Relaxed structures from a DFT study of the reaction In (adatom) + Al (top layer) → In (top layer) + Al (adatom) (an adatom's exchange into the top layer) on clean AlAs(110)

They can include metastable forms and reference structures, such as a clean host or a free molecule. Learned potentials proposed many of the starting structures, and made any amorphous part.

A slab (Al30As30H12In, net moment 1 μB), relaxed in r2SCAN+rVV10 with the first 24 atoms held:
73
Lattice="12.0183 0 0 0 11.331 0 0 0 25" pbc="T T F"
H 0 0.912 6
H 4.006 0.912 6
H 8.012 0.912 6
H 2.003 3.366 6.041
H 6.009 3.366 6.041
H 10.015 3.366 6.041
H 0 6.578 6
H 4.006 6.578 6
H 8.012 6.578 6
H 2.003 9.031 6.041
H 6.009 9.031 6.041
H 10.015 9.031 6.041
Al 0 0 7.29
Al 4.006 0 7.29
Al 8.012 0 7.29
As 2.003 4.249 7.29
As 6.009 4.249 7.29
As 10.015 4.249 7.29
Al 0 5.665 7.29
Al 4.006 5.665 7.29
Al 8.012 5.665 7.29
As 2.003 9.915 7.29
As 6.009 9.915 7.29
As 10.015 9.915 7.29
As 8.012 1.345 9.321
As 4.011 1.352 9.312
As 12.014 1.352 9.312
Al 2.003 2.76 9.262
Al 6.013 2.767 9.274
Al 10.011 2.767 9.274
As 4.009 7.009 9.321
As 8.012 7.009 9.32
As 12.016 7.009 9.321
Al 2.003 8.417 9.253
Al 6.011 8.424 9.266
Al 10.014 8.424 9.266
As 2.003 4.163 11.28
As 6.013 4.157 11.311
As 10.011 4.157 11.311
Al 4.011 5.58 11.299
Al 8.012 5.589 11.301
Al 12.014 5.58 11.3
As 2.003 9.847 11.258
As 6.016 9.815 11.303
As 10.009 9.815 11.303
Al 4.024 11.254 11.281
Al 8.012 11.259 11.304
Al 12 11.254 11.28
As 4.013 1.369 13.277
As 8.012 1.375 13.308
As 12.011 1.369 13.277
Al 2.003 2.791 13.337
As 0.006 7.002 13.304
As 4.001 7.002 13.304
As 8.012 7.018 13.312
Al 2.003 8.437 13.274
Al 6.006 2.814 13.409
Al 10.018 2.815 13.409
Al 5.999 8.431 13.375
Al 10.025 8.431 13.375
Al 8.012 10.847 14.843
Al 4.068 10.857 14.815
Al 11.956 10.857 14.815
Al 8.012 5.179 14.892
Al 0.007 5.283 15.059
Al 3.999 5.281 15.057
As 2.003 9.729 15.399
As 2.003 3.941 15.47
As 6.02 9.658 15.522
As 10.004 9.658 15.522
As 6.012 4.018 15.551
As 10.012 4.018 15.551
In 2.001 6.975 16.638

A slab (Al30As30H12In, net moment 1 μB), relaxed in r2SCAN+rVV10 with the first 24 atoms held:
73
Lattice="12.0183 0 0 0 11.331 0 0 0 25" pbc="T T F"
H 0 0.912 6
H 4.006 0.912 6
H 8.012 0.912 6
H 2.003 3.366 6.041
H 6.009 3.366 6.041
H 10.015 3.366 6.041
H 0 6.578 6
H 4.006 6.578 6
H 8.012 6.578 6
H 2.003 9.031 6.041
H 6.009 9.031 6.041
H 10.015 9.031 6.041
Al 0 0 7.29
Al 4.006 0 7.29
Al 8.012 0 7.29
As 2.003 4.249 7.29
As 6.009 4.249 7.29
As 10.015 4.249 7.29
Al 0 5.665 7.29
Al 4.006 5.665 7.29
Al 8.012 5.665 7.29
As 2.003 9.915 7.29
As 6.009 9.915 7.29
As 10.015 9.915 7.29
As 4.006 1.341 9.311
As 8.015 1.345 9.322
As 12.016 1.345 9.322
Al 2.006 2.756 9.26
Al 6.006 2.756 9.26
Al 10.015 2.763 9.269
As 4.006 7.024 9.308
As 8.016 7.012 9.319
As 12.014 7.012 9.319
Al 1.996 8.43 9.271
Al 6.016 8.43 9.271
Al 10.015 8.431 9.271
As 2.004 4.172 11.28
As 6.008 4.172 11.281
As 10.015 4.158 11.307
Al 4.006 5.605 11.279
Al 8.014 5.591 11.297
Al 12.016 5.592 11.298
As 1.994 9.818 11.303
As 6.018 9.818 11.303
As 10.015 9.807 11.316
Al 4.006 11.23 11.276
Al 8.016 11.248 11.298
Al 12.014 11.248 11.298
As 4.006 1.319 13.25
As 0.005 1.353 13.308
As 8.007 1.353 13.308
Al 2.031 2.75 13.306
Al 5.981 2.75 13.306
As 0.021 7.016 13.317
As 7.991 7.016 13.317
As 4.006 7.083 13.265
Al 10.015 2.763 13.367
Al 10.015 8.429 13.401
Al 2.002 8.507 13.42
Al 6.009 8.508 13.42
Al 4.006 5.248 14.79
Al 8.043 5.158 14.854
Al 11.988 5.158 14.854
Al 0.013 10.826 14.87
Al 7.999 10.826 14.87
Al 4.006 11.123 15.183
As 2.042 4.015 15.452
As 5.97 4.015 15.451
As 10.015 3.959 15.54
As 2.016 9.71 15.544
As 5.997 9.71 15.544
As 10.015 9.671 15.517
In 4.006 2.135 16.968

A slab (Al30As30H12In, net moment 1 μB), relaxed in r2SCAN+rVV10 with the first 24 atoms held:
73
Lattice="12.0183 0 0 0 11.331 0 0 0 25" pbc="T T F"
H 0 0.912 6
H 4.006 0.912 6
H 8.012 0.912 6
H 2.003 3.366 6.041
H 6.009 3.366 6.041
H 10.015 3.366 6.041
H 0 6.578 6
H 4.006 6.578 6
H 8.012 6.578 6
H 2.003 9.031 6.041
H 6.009 9.031 6.041
H 10.015 9.031 6.041
Al 0 0 7.29
Al 4.006 0 7.29
Al 8.012 0 7.29
As 2.003 4.249 7.29
As 6.009 4.249 7.29
As 10.015 4.249 7.29
Al 0 5.665 7.29
Al 4.006 5.665 7.29
Al 8.012 5.665 7.29
As 2.003 9.915 7.29
As 6.009 9.915 7.29
As 10.015 9.915 7.29
As 0.002 1.345 9.326
As 4 1.345 9.323
As 8.013 1.341 9.313
Al 2.002 2.769 9.284
Al 6.008 2.753 9.259
Al 10.013 2.756 9.259
As 0.011 6.999 9.324
As 4 7.012 9.314
As 8.011 7.03 9.298
Al 1.998 8.427 9.268
Al 6.001 8.428 9.266
Al 10.034 8.417 9.262
As 1.999 4.156 11.341
As 6.007 4.182 11.276
As 10.009 4.197 11.262
Al 0.004 5.605 11.336
Al 3.994 5.588 11.288
Al 8.007 5.61 11.261
As 2.002 9.804 11.313
As 6.001 9.822 11.296
As 10.032 9.789 11.302
Al 3.999 11.246 11.297
Al 8.028 11.197 11.251
Al 12.015 11.229 11.292
As 8.067 1.319 13.211
As 8.017 7.096 13.239
As 11.998 1.304 13.311
As 4.007 1.353 13.299
Al 6.053 2.718 13.254
Al 10.058 2.813 13.293
As 4.035 7.077 13.256
Al 1.959 2.737 13.402
As 12.007 6.985 13.371
Al 1.983 8.448 13.415
Al 6.027 8.538 13.423
Al 10.043 8.491 13.434
Al 0.015 4.855 14.57
Al 8.018 5.271 14.755
Al 4.022 10.833 14.864
Al 12.006 10.782 14.872
In 3.831 5.163 14.972
Al 8.031 11.104 15.195
As 6.16 3.941 15.449
As 9.88 3.996 15.531
As 2.021 9.673 15.541
As 6.029 9.721 15.554
As 9.997 9.682 15.567
As 1.852 3.745 15.683
Al 8.053 2.25 16.024
